Relaxed surfaces of Ca3Al3N5 (P-1)

Miller indices refer to the conventional cell with roughly a = 5.6 Å, b = 6.9 Å, c = 8.3 Å, alpha = 108.3°, beta = 104.5°, gamma = 95.8°. A slab's termination, or an adsorbate's site, needn't be the most stable one. Unless it was free, the lattice is the bulk crystal's, which may come from another functional.

A (10-1) slab (12 Al, 12 Ca and 20 N atoms), relaxed in r2SCAN:
44
Lattice="6.9103 0 0 -3.1747 8.174 0 0 0 24.9092" pbc="T T F"
Ca 2.853 6.652 7.692
N 4.439 1.036 7.972
Al 3.466 2.538 8.034
N 3.844 4.355 8.279
Ca -0.733 3.829 8.636
Ca -0.441 7.78 8.724
N 0.936 5.639 8.758
N 1.893 2.487 8.98
Al 2.187 4.317 9.245
N -2.948 8.035 9.185
Al 5.456 0.731 9.505
Al 0.846 1.456 10.123
N -0.846 2.273 10.46
Al 0.963 6.079 10.617
N 1.245 7.966 10.781
Ca 4.083 6.448 10.928
Ca 3.643 2.54 11.051
N 2.254 4.746 11.094
N -0.647 6.043 11.577
N 1.702 1.017 11.723
Al -0.205 7.852 11.994
Ca -0.22 3.782 12.245
Ca 5.981 0.652 12.664
Al 2.791 4.756 12.915
N 4.058 3.417 13.187
N 3.232 6.565 13.332
N 0.332 7.862 13.815
Ca 2.117 1.894 13.858
Ca -1.497 6.16 13.981
N 1.34 4.642 14.128
Al 1.623 6.529 14.293
N -0.304 2.161 14.449
Al 4.915 2.978 14.786
Al 0.304 3.703 15.404
Al 3.573 0.117 15.664
N -1.376 4.573 15.724
N 3.867 1.947 15.929
Ca 3.026 4.828 16.185
N 1.65 6.969 16.151
Ca 6.493 0.605 16.273
N 1.916 0.079 16.631
Al 2.294 1.896 16.876
N 1.321 3.398 16.937
Ca -0.267 5.956 17.217

A (100) slab (12 Al, 12 Ca and 20 N atoms), relaxed in r2SCAN:
44
Lattice="6.9103 0 0 -2.5996 7.8675 0 0 0 24.4917" pbc="T T F"
N 2.762 2.777 7.51
Ca 0.123 1.17 7.755
Ca 0.167 6.826 8.077
Al 1.545 3.822 8.219
Ca 4.568 4.239 8.237
N 4.66 6.633 8.325
N 4.647 0.46 8.393
N -0.166 3.429 8.734
Al 3.349 1.675 8.869
Al 2.933 6.879 9.051
N 1.811 5.361 9.227
N 1.878 0.77 9.764
Al -1.735 7.107 10.124
Al 0.332 4.524 10.257
N 3.807 2.701 10.458
Ca 5.954 1.891 10.553
N 3.47 7.334 10.87
N -0.765 5.792 10.954
Al 2.203 2.037 11.143
Ca 3.42 4.867 11.336
Ca 1.039 7.413 11.365
N 0.892 3.328 11.626
N 2.269 1.182 12.866
Ca -0.478 4.965 13.127
Ca 4.051 7.511 13.156
Al 0.958 2.474 13.349
N 1.326 6.587 13.537
N 4.002 5.044 13.622
Ca 4.117 2.62 13.939
N 6.264 1.809 14.034
Al 0.229 7.854 14.235
Al 2.296 5.271 14.367
N 1.283 3.741 14.727
N -1.25 7.017 15.265
Al 4.539 5.499 15.44
Al -0.188 2.836 15.623
N 3.326 1.082 15.758
N 5.424 4.051 16.099
N 2.811 5.745 16.167
Ca 5.503 0.271 16.255
Al 1.616 0.689 16.273
Ca 0.394 5.552 16.415
Ca 3.038 3.341 16.737
N 0.399 1.734 16.982

A (-111) slab (18 Al, 18 Ca and 30 N atoms), relaxed in r2SCAN:
66
Lattice="8.4535 0 0 -0.2355 8.7657 0 0 0 26.1793" pbc="T T F"
N 2.281 4.668 7.496
Ca 2.196 7.814 7.533
Ca 4.468 4.747 7.94
Ca 6.162 1.032 8.014
N 1.991 1.306 7.98
Al 1.555 3.062 7.971
N 4.085 8.397 8.741
N 6.304 6.046 8.77
Al 3.533 1.299 9.033
N 4.938 2.674 9.018
Al 7.746 7.133 8.964
Al 1.662 5.149 9.194
N 1.013 6.888 9.301
N 0.604 3.56 9.522
Al 5.401 7.448 9.628
N 6.957 8.652 9.666
Ca 6.897 4.169 9.987
Ca 0.676 1.215 10.207
N 3.099 4.977 10.475
Al 3.99 3.294 10.562
N 3.143 1.639 10.881
Ca 2.598 7.572 10.881
Ca 5.629 1.081 11.411
N 5.071 7.2 11.44
Al 4.333 5.489 11.825
N 5.197 3.803 11.896
Ca 1.273 3.954 11.907
Ca 7.558 7.358 11.981
N 1.106 8.653 12.478
N 7.455 1.915 12.622
Al 2.809 1.152 12.674
N 7.888 5.121 12.688
Al 6.77 3.607 12.905
Al 4.723 7.522 13.274
Al 0.466 1.212 13.505
N 3.605 6.008 13.491
N 4.274 0.449 13.557
N 1.934 2.476 13.702
Ca 3.935 3.772 14.198
Ca 1.766 7.176 14.273
N 6.296 7.327 14.283
Al 7.16 5.64 14.354
N 6.422 3.93 14.739
Ca 6.1 1.283 14.768
N 0.132 0.724 15.298
Ca 0.441 3.557 15.298
Al 7.503 7.835 15.617
N -0.06 6.152 15.704
Ca 2.599 1.148 15.973
Ca 4.595 6.96 16.192
N 4.536 2.477 16.513
Al 6.092 3.682 16.552
N 2.436 7.57 16.657
N 2.026 4.241 16.879
Al 1.377 5.98 16.985
Al 8.195 1.065 17.146
Al 3.747 3.996 17.215
N 6.555 8.456 17.162
N 7.407 2.732 17.438
N 5.189 5.084 17.409
N 1.284 1.058 18.2
Ca 5.567 1.332 18.165
Ca 7.024 6.382 18.24
Al 1.485 8.068 18.208
Ca 0.843 3.315 18.646
N 0.758 6.461 18.683
